Relaxed point defects in SnO2 (P42/mnm)

Each is one defect in a periodic cell, named by the atoms that it adds and removes. Nearby atoms may have rearranged, and its site needn't be the most stable one. Unless it was free, the lattice is the bulk crystal's, which may come from another functional.

One interstitial Co atom (CoO48Sn24, charge +3), relaxed in r2SCAN:
73
Lattice="9.52 0 0 0 9.52 0 0 0 9.6024" pbc="T T T"
Co 2.392 0.004 0.001
Sn 9.25 0.083 0
O 6.293 1.473 0
O 1.373 1.552 0
O 3.337 3.314 0
O 8.118 3.252 0
Sn 4.793 4.774 0
Sn 9.506 4.752 0
O 1.445 6.211 0
O 6.182 6.274 0
O 3.41 7.976 0
O 8.005 8.057 0
Sn 5.054 9.444 0.001
O 3.619 0.75 1.36
O 1.163 8.777 1.361
Sn 7.144 2.437 1.629
Sn 2.4 2.502 1.627
O 0.939 3.887 1.613
O 5.722 3.88 1.594
O 3.842 5.64 1.614
O 8.58 5.648 1.595
Sn 2.382 7.025 1.626
Sn 7.157 7.089 1.627
O 8.561 0.927 1.666
O 5.739 8.599 1.667
Sn 0.055 0.041 3.213
O 1.485 1.488 3.177
O 6.109 1.484 3.156
O 3.396 3.264 3.208
O 8.07 3.27 3.234
Sn 4.809 4.776 3.221
Sn 9.492 4.751 3.221
O 1.384 6.264 3.207
O 6.232 6.256 3.233
O 3.297 8.038 3.177
O 8.193 8.042 3.156
Sn 4.726 9.487 3.213
O 3.788 0.874 4.801
O 8.572 0.898 4.802
Sn 7.09 2.326 4.801
Sn 2.401 2.396 4.801
O 5.716 3.846 4.801
O 0.967 3.861 4.801
O 3.815 5.665 4.802
O 8.585 5.682 4.801
Sn 2.381 7.13 4.801
Sn 7.211 7.2 4.801
O 5.729 8.627 4.801
O 0.992 8.651 4.801
Sn 0.056 0.041 6.39
O 1.485 1.489 6.425
O 6.108 1.484 6.447
O 3.397 3.263 6.395
O 8.07 3.27 6.369
Sn 4.809 4.775 6.381
Sn 9.492 4.75 6.381
O 1.385 6.263 6.395
O 6.232 6.256 6.37
O 3.296 8.038 6.426
O 8.193 8.043 6.447
Sn 4.726 9.487 6.389
O 8.562 0.927 7.937
O 5.739 8.6 7.936
Sn 7.144 2.437 7.974
Sn 2.401 2.502 7.976
O 0.939 3.886 7.989
O 5.722 3.88 8.008
O 3.842 5.64 7.989
O 8.58 5.647 8.008
Sn 2.382 7.025 7.977
Sn 7.157 7.089 7.976
O 3.618 0.749 8.243
O 1.163 8.777 8.242

One interstitial Co atom (CoO48Sn24, charge +1, atomic moments summing to 2 μB), loosely relaxed in r2SCAN:
73
Lattice="9.52 0 0 0 9.52 0 0 0 9.6024" pbc="T T T"
O 1.5 1.376 0.048
O 3.27 8.128 0.039
Co 2.38 -0.001 1.586
O 4.016 1.048 1.589
O 8.587 0.953 1.588
Sn 7.135 2.401 1.589
Sn 2.408 2.557 1.591
O 5.659 3.811 1.588
O 0.903 3.878 1.587
O 3.857 5.64 1.589
O 8.621 5.708 1.588
Sn 2.352 6.961 1.586
Sn 7.145 7.117 1.588
O 0.745 8.471 1.586
O 5.694 8.566 1.589
O 1.492 1.39 3.137
O 3.26 8.142 3.129
Sn 9.421 0.011 3.214
O 6.277 1.445 3.205
O 3.293 3.342 3.224
O 8.046 3.327 3.189
Sn 4.79 4.756 3.208
Sn 9.492 4.763 3.208
O 1.47 6.177 3.221
O 6.236 6.191 3.189
O 8.005 8.074 3.204
Sn 4.861 9.509 3.214
O 3.866 0.93 4.768
O 8.604 0.96 4.815
Sn 2.378 2.348 4.793
Sn 7.144 2.407 4.806
O 0.907 3.789 4.776
O 5.664 3.825 4.806
O 3.855 5.733 4.776
O 8.617 5.694 4.805
Sn 7.137 7.112 4.806
Sn 2.382 7.172 4.788
O 0.894 8.589 4.766
O 5.673 8.556 4.814
Sn 4.76 0.016 6.39
O 1.482 1.408 6.391
O 6.227 1.451 6.389
O 3.276 3.307 6.391
O 8.062 3.335 6.39
Sn 0.036 4.749 6.389
Sn 4.725 4.769 6.39
O 1.484 6.211 6.388
O 6.218 6.183 6.389
O 3.278 8.11 6.388
O 8.053 8.068 6.39
Sn 0 9.502 6.389
O 3.865 0.928 8.013
O 8.608 0.963 7.964
Sn 2.378 2.346 7.991
Sn 7.143 2.406 7.973
O 0.904 3.785 8.003
O 5.664 3.824 7.973
O 3.853 5.729 8.002
O 8.616 5.694 7.973
Sn 7.136 7.111 7.973
Sn 2.382 7.17 7.988
O 0.895 8.589 8.011
O 5.676 8.558 7.963
Sn 9.419 0.009 9.564
O 6.276 1.444 9.575
O 3.29 3.342 9.558
O 8.045 3.327 9.59
Sn 4.788 4.755 9.571
Sn 9.491 4.762 9.571
O 1.468 6.176 9.555
O 6.234 6.191 9.59
O 8.003 8.074 9.574
Sn 4.86 9.507 9.564

One interstitial Co atom (CoO48Sn24, charge +2, atomic moments summing to 2.9 μB), loosely relaxed in r2SCAN:
73
Lattice="9.52 0 0 0 9.52 0 0 0 9.6024" pbc="T T T"
Co 2.391 0.004 0
Sn 9.276 0.057 -0.001
O 6.29 1.487 0
O 1.334 1.595 0.001
O 3.345 3.303 0
O 8.115 3.27 0
Sn 4.787 4.775 0
Sn 9.515 4.752 0
O 1.436 6.224 0
O 6.187 6.257 0
O 3.448 7.932 -0.001
O 8.013 8.039 0
Sn 5.026 9.47 0.001
O 3.75 0.837 1.477
O 1.032 8.69 1.476
Sn 7.151 2.432 1.627
Sn 2.407 2.49 1.628
O 0.96 3.905 1.616
O 5.721 3.875 1.597
O 3.821 5.622 1.616
O 8.58 5.651 1.597
Sn 2.374 7.036 1.628
Sn 7.151 7.095 1.626
O 8.548 0.917 1.654
O 5.754 8.609 1.654
Sn 0.049 0.008 3.2
Sn 4.733 -0.001 3.199
O 1.469 1.488 3.171
O 6.149 1.491 3.178
O 3.377 3.275 3.223
O 8.089 3.278 3.224
Sn 4.799 4.765 3.221
Sn 9.502 4.762 3.221
O 6.212 6.249 3.224
O 1.404 6.253 3.223
O 3.314 8.037 3.171
O 8.153 8.035 3.178
O 3.786 0.881 4.801
O 8.592 0.892 4.802
Sn 7.126 2.339 4.801
Sn 2.379 2.38 4.801
O 0.957 3.856 4.801
O 5.73 3.85 4.801
O 3.825 5.67 4.801
O 8.57 5.676 4.801
Sn 2.402 7.146 4.801
Sn 7.174 7.188 4.801
O 0.996 8.645 4.801
O 5.709 8.634 4.801
Sn 0.048 0.007 6.403
O 1.468 1.489 6.432
O 6.148 1.492 6.425
O 3.377 3.273 6.38
O 8.089 3.277 6.378
Sn 4.799 4.765 6.382
Sn 9.501 4.761 6.381
O 6.212 6.249 6.379
O 1.405 6.251 6.38
O 3.313 8.038 6.432
O 8.152 8.035 6.424
Sn 4.733 9.519 6.403
O 8.547 0.918 7.949
O 5.754 8.61 7.949
Sn 7.151 2.432 7.976
Sn 2.407 2.49 7.975
O 0.96 3.905 7.986
O 5.721 3.875 8.006
O 3.821 5.622 7.987
O 8.58 5.651 8.006
Sn 2.373 7.036 7.975
Sn 7.151 7.095 7.976
O 3.75 0.837 8.127
O 1.031 8.69 8.125

One interstitial Co atom (CoO48Sn24, charge +4, atomic moments summing to 1 μB), loosely relaxed in r2SCAN:
73
Lattice="9.52 0 0 0 9.52 0 0 0 9.6024" pbc="T T T"
Co 2.391 0.004 0
Sn 9.214 0.1 0
O 1.374 1.537 -0.001
O 6.284 1.48 0
O 8.126 3.237 0
O 3.343 3.294 0
Sn 4.805 4.77 0
Sn 9.496 4.757 0
O 1.438 6.232 0
O 6.176 6.289 0
O 3.407 7.991 0.001
O 8.018 8.047 0
Sn 5.087 9.428 0
O 3.581 0.728 1.322
O 1.2 8.799 1.326
Sn 7.14 2.448 1.632
Sn 2.396 2.526 1.638
O 0.942 3.899 1.606
O 5.724 3.889 1.597
O 3.839 5.629 1.607
O 8.576 5.638 1.597
Sn 2.385 7.002 1.637
Sn 7.162 7.079 1.632
O 8.556 0.926 1.672
O 5.744 8.601 1.673
Sn 0.034 0.058 3.231
O 1.487 1.483 3.167
O 6.095 1.487 3.15
O 3.408 3.253 3.211
O 8.074 3.261 3.235
Sn 9.49 4.745 3.224
Sn 4.81 4.782 3.225
O 1.373 6.274 3.211
O 6.228 6.265 3.235
O 3.296 8.044 3.168
O 8.207 8.038 3.15
Sn 4.748 9.468 3.233
O 3.784 0.855 4.802
O 8.548 0.905 4.801
Sn 7.076 2.34 4.801
Sn 2.407 2.388 4.801
O 0.975 3.855 4.801
O 5.715 3.855 4.801
O 3.806 5.672 4.802
O 8.587 5.671 4.802
Sn 2.374 7.138 4.801
Sn 7.226 7.187 4.801
O 5.754 8.621 4.802
O 0.997 8.671 4.801
Sn 0.033 0.058 6.371
O 1.485 1.482 6.435
O 3.409 3.252 6.392
O 8.073 3.262 6.367
Sn 9.491 4.744 6.378
Sn 4.811 4.782 6.378
O 1.373 6.273 6.392
O 6.228 6.265 6.367
O 3.295 8.043 6.436
Sn 4.747 9.468 6.372
O 6.096 1.488 6.452
O 8.207 8.038 6.452
O 8.557 0.926 7.93
O 5.745 8.6 7.931
Sn 7.14 2.448 7.971
Sn 2.397 2.525 7.965
O 0.942 3.898 7.996
O 5.725 3.889 8.006
O 3.839 5.628 7.996
O 8.577 5.638 8.005
Sn 2.385 7.001 7.965
Sn 7.162 7.078 7.971
O 3.582 0.729 8.276
O 1.201 8.8 8.281

One interstitial F atom (FO48Sn24, charge -1), loosely relaxed in r2SCAN:
73
Lattice="9.52 0 0 0 9.52 0 0 0 9.6024" pbc="T T T"
Sn 0.063 0.006 0.042
O 8.059 3.309 0.001
O 6.219 6.208 0.001
Sn 4.696 9.514 0.043
F 2.382 0.014 0.783
O 8.614 0.932 1.622
Sn 2.384 2.315 1.556
Sn 7.126 2.364 1.6
O 5.692 3.839 1.597
O 0.962 3.862 1.61
O 3.799 5.654 1.609
O 8.59 5.678 1.597
Sn 2.376 7.197 1.558
Sn 7.154 7.152 1.599
O 5.666 8.585 1.622
O 4.159 1.213 1.677
O 0.612 8.311 1.674
Sn 4.803 0.033 3.224
O 1.473 1.387 3.165
O 3.253 3.313 3.2
O 8.083 3.317 3.192
Sn 4.731 4.742 3.187
Sn 0.03 4.774 3.186
O 1.508 6.204 3.201
O 6.197 6.201 3.192
O 3.287 8.131 3.164
O 7.965 8.097 3.25
Sn 9.478 9.484 3.223
O 6.319 1.418 3.252
O 3.836 0.935 4.811
O 8.629 0.933 4.833
Sn 2.353 2.366 4.773
Sn 7.188 2.399 4.812
O 0.904 3.83 4.804
O 5.697 3.824 4.781
O 3.857 5.688 4.804
O 8.584 5.694 4.78
Sn 7.093 7.119 4.811
Sn 2.408 7.153 4.774
O 0.924 8.582 4.811
O 5.652 8.585 4.833
Sn 4.748 0.026 6.425
O 1.443 1.455 6.388
O 6.211 1.476 6.397
O 3.314 3.271 6.366
O 8.076 3.315 6.422
Sn 4.779 4.713 6.39
Sn 9.501 4.806 6.39
O 1.446 6.249 6.366
O 6.205 6.203 6.422
O 8.069 8.041 6.396
O 3.317 8.063 6.39
Sn 0.013 9.491 6.424
O 0.964 3.94 7.949
O 3.769 0.907 8.034
O 8.583 0.869 8
Sn 7.154 2.349 8.016
Sn 2.346 2.422 7.976
O 5.697 3.816 8.009
O 3.799 5.582 7.951
O 8.582 5.701 8.009
Sn 2.413 7.098 7.978
Sn 7.126 7.17 8.016
O 0.992 8.613 8.034
O 5.694 8.647 8.002
O 1.159 1.785 9.524
O 3.59 7.742 9.529
O 6.241 1.418 9.593
O 3.313 3.282 9.579
Sn 0.015 4.742 9.6
Sn 4.746 4.772 9.6
O 1.446 6.234 9.579
O 8.04 8.099 9.593

One interstitial F atom (FO48Sn24, charge +1), loosely relaxed in r2SCAN:
73
Lattice="9.52 0 0 0 9.52 0 0 0 9.6024" pbc="T T T"
Sn 4.781 0.011 0.023
O 3.249 3.301 0.003
O 7.96 3.424 0.003
Sn 0.006 4.77 0.007
Sn 4.752 4.775 0.022
O 1.471 6.228 0.024
O 6.235 6.198 0.016
O 3.293 8.098 0.025
Sn 0.041 9.339 0.111
F 1.836 1.171 0.222
O 8.661 0.928 1.606
O 3.948 0.997 1.649
Sn 7.169 2.374 1.6
O 0.918 3.754 1.577
O 5.643 3.783 1.608
O 3.861 5.666 1.624
O 8.645 5.704 1.618
Sn 2.428 7.114 1.627
Sn 7.153 7.125 1.617
O 5.694 8.574 1.607
Sn 2.52 2.467 1.71
O 0.95 8.537 1.684
Sn 0.011 0.033 3.221
O 6.288 1.432 3.218
O 1.518 1.456 3.2
O 8.072 3.318 3.201
Sn 0.032 4.744 3.208
Sn 4.824 4.768 3.226
O 1.518 6.161 3.211
O 6.258 6.206 3.213
O 3.339 8.069 3.208
O 8.066 8.093 3.202
Sn 4.812 9.514 3.224
O 3.327 3.377 3.294
O 3.869 0.938 4.805
O 8.651 0.942 4.819
Sn 2.396 2.369 4.828
Sn 7.174 2.386 4.821
O 0.915 3.801 4.824
O 5.704 3.832 4.826
O 3.887 5.719 4.805
O 8.636 5.707 4.794
Sn 2.422 7.13 4.8
Sn 7.171 7.146 4.809
O 0.95 8.558 4.76
O 5.701 8.585 4.832
Sn 0.073 9.439 6.348
Sn 4.763 0.016 6.415
O 1.505 1.397 6.403
O 6.204 1.483 6.41
O 3.296 3.329 6.403
O 8.045 3.366 6.426
Sn 0.014 4.786 6.403
Sn 4.748 4.787 6.396
O 1.482 6.226 6.405
O 6.238 6.203 6.402
O 3.282 8.103 6.418
O 8.078 8.064 6.417
O 8.436 0.943 7.742
O 3.831 0.955 8.031
Sn 2.376 2.399 7.97
Sn 7.053 2.488 8.003
O 0.978 3.881 8.016
O 5.594 3.85 8.012
O 3.852 5.711 8.02
O 8.628 5.717 8.009
Sn 2.4 7.139 8.018
Sn 7.12 7.123 8
O 0.898 8.572 8.026
O 5.673 8.594 8.012
O 9.498 1.497 8.612
O 6.275 1.435 9.592
O 8.029 8.071 9.6

One interstitial F atom (FO48Sn24, atomic moments summing to 0.9 μB), loosely relaxed in r2SCAN:
73
Lattice="9.52 0 0 0 9.52 0 0 0 9.6024" pbc="T T T"
Sn 4.743 0.031 0.011
F 2.333 0.056 0.01
O 6.242 1.442 0.009
O 1.194 1.758 0.009
O 3.316 3.292 0.01
O 8.068 3.304 0.009
Sn 4.78 4.752 0.01
Sn 9.504 4.766 0.01
O 1.451 6.216 0.011
O 6.218 6.209 0.009
O 3.515 7.823 0.01
O 8.035 8.072 0.009
Sn 0.013 9.477 0.01
O 8.606 0.901 1.61
O 3.922 1.031 1.641
Sn 2.396 2.427 1.63
Sn 7.152 2.36 1.609
O 5.691 3.815 1.613
O 0.945 3.887 1.623
O 3.824 5.635 1.621
O 8.591 5.7 1.614
Sn 2.371 7.095 1.624
Sn 7.13 7.154 1.609
O 0.832 8.477 1.642
O 5.674 8.611 1.61
Sn 4.772 0.015 3.213
O 1.472 1.426 3.182
O 6.258 1.439 3.228
O 3.288 3.323 3.244
O 8.073 3.308 3.199
Sn 4.771 4.744 3.215
Sn 9.513 4.773 3.216
O 1.479 6.194 3.242
O 6.212 6.207 3.2
O 3.291 8.089 3.185
O 8.024 8.075 3.229
Sn 9.51 9.497 3.213
O 3.836 0.931 4.81
O 8.636 0.941 4.811
Sn 2.354 2.359 4.812
Sn 7.174 2.386 4.812
O 0.89 3.804 4.811
O 5.7 3.824 4.81
O 3.874 5.711 4.811
O 8.585 5.692 4.81
Sn 7.109 7.128 4.812
Sn 2.41 7.155 4.813
O 0.928 8.585 4.81
O 5.648 8.575 4.811
Sn 4.772 0.016 6.407
O 1.472 1.425 6.441
O 6.256 1.439 6.393
O 3.288 3.323 6.378
O 8.073 3.309 6.423
Sn 4.772 4.743 6.405
Sn 9.513 4.775 6.405
O 1.478 6.195 6.382
O 6.212 6.206 6.422
O 3.291 8.091 6.438
O 8.025 8.075 6.392
Sn 9.51 9.496 6.407
O 8.606 0.9 8.011
O 3.924 1.031 7.982
Sn 2.397 2.427 7.993
Sn 7.152 2.361 8.011
O 5.69 3.815 8.009
O 0.946 3.888 7.998
O 3.824 5.635 8.001
O 8.591 5.699 8.008
Sn 2.372 7.094 7.999
Sn 7.131 7.154 8.011
O 0.831 8.476 7.98
O 5.675 8.611 8.012

One interstitial F atom (FO48Sn24, charge +2, atomic moments summing to 0.9 μB), loosely relaxed in r2SCAN:
73
Lattice="9.52 0 0 0 9.52 0 0 0 9.6024" pbc="T T T"
O 3.3 3.313 0.025
Sn 0.046 4.785 0.013
Sn 4.755 4.808 0.03
O 6.233 6.218 0.013
O 1.46 6.268 0.028
O 8.05 8.045 0.006
O 3.301 8.09 0.023
Sn 4.789 9.514 0.018
F 1.711 1.307 0.12
Sn 0.051 9.3 0.144
O 8.66 0.917 1.598
O 3.896 0.959 1.624
Sn 7.161 2.352 1.614
O 0.94 3.775 1.582
O 5.698 3.814 1.593
O 3.862 5.662 1.637
O 8.62 5.666 1.609
Sn 2.444 7.116 1.64
Sn 7.147 7.12 1.625
O 5.713 8.595 1.608
Sn 2.519 2.466 1.708
O 1.006 8.578 1.701
Sn 0.016 0.038 3.227
O 6.259 1.442 3.219
O 1.499 1.477 3.202
O 8.096 3.286 3.197
Sn 0.03 4.741 3.215
Sn 4.837 4.76 3.227
O 1.496 6.175 3.211
O 6.255 6.216 3.216
O 3.354 8.052 3.218
O 8.1 8.076 3.198
Sn 4.797 9.511 3.223
O 3.361 3.347 3.292
O 3.836 0.911 4.81
O 8.642 0.932 4.835
Sn 2.392 2.364 4.832
Sn 7.171 2.388 4.814
O 0.932 3.807 4.829
O 5.74 3.864 4.832
O 3.881 5.713 4.795
O 8.622 5.677 4.808
Sn 2.419 7.119 4.802
Sn 7.182 7.147 4.806
O 0.983 8.583 4.758
O 5.725 8.599 4.825
Sn 0.101 9.436 6.335
O 6.152 1.507 6.383
O 3.335 3.338 6.377
O 8.073 3.309 6.446
Sn 0.023 4.763 6.413
Sn 4.759 4.821 6.386
O 1.463 6.238 6.419
O 6.241 6.228 6.404
O 8.124 8.043 6.417
O 3.283 8.091 6.418
Sn 4.762 9.511 6.405
O 1.474 1.445 6.465
O 8.287 0.823 7.76
O 3.852 0.946 8.03
Sn 2.485 2.45 7.969
Sn 6.973 2.5 7.968
O 0.99 3.843 8.038
O 5.598 3.9 8.015
O 3.834 5.705 8.018
O 8.618 5.676 8.021
Sn 2.403 7.15 8.017
Sn 7.139 7.122 8
O 0.916 8.637 8.042
O 5.7 8.601 8.006
O 9.256 1.472 8.578
O 6.255 1.461 9.585
O 8.042 3.33 9.578
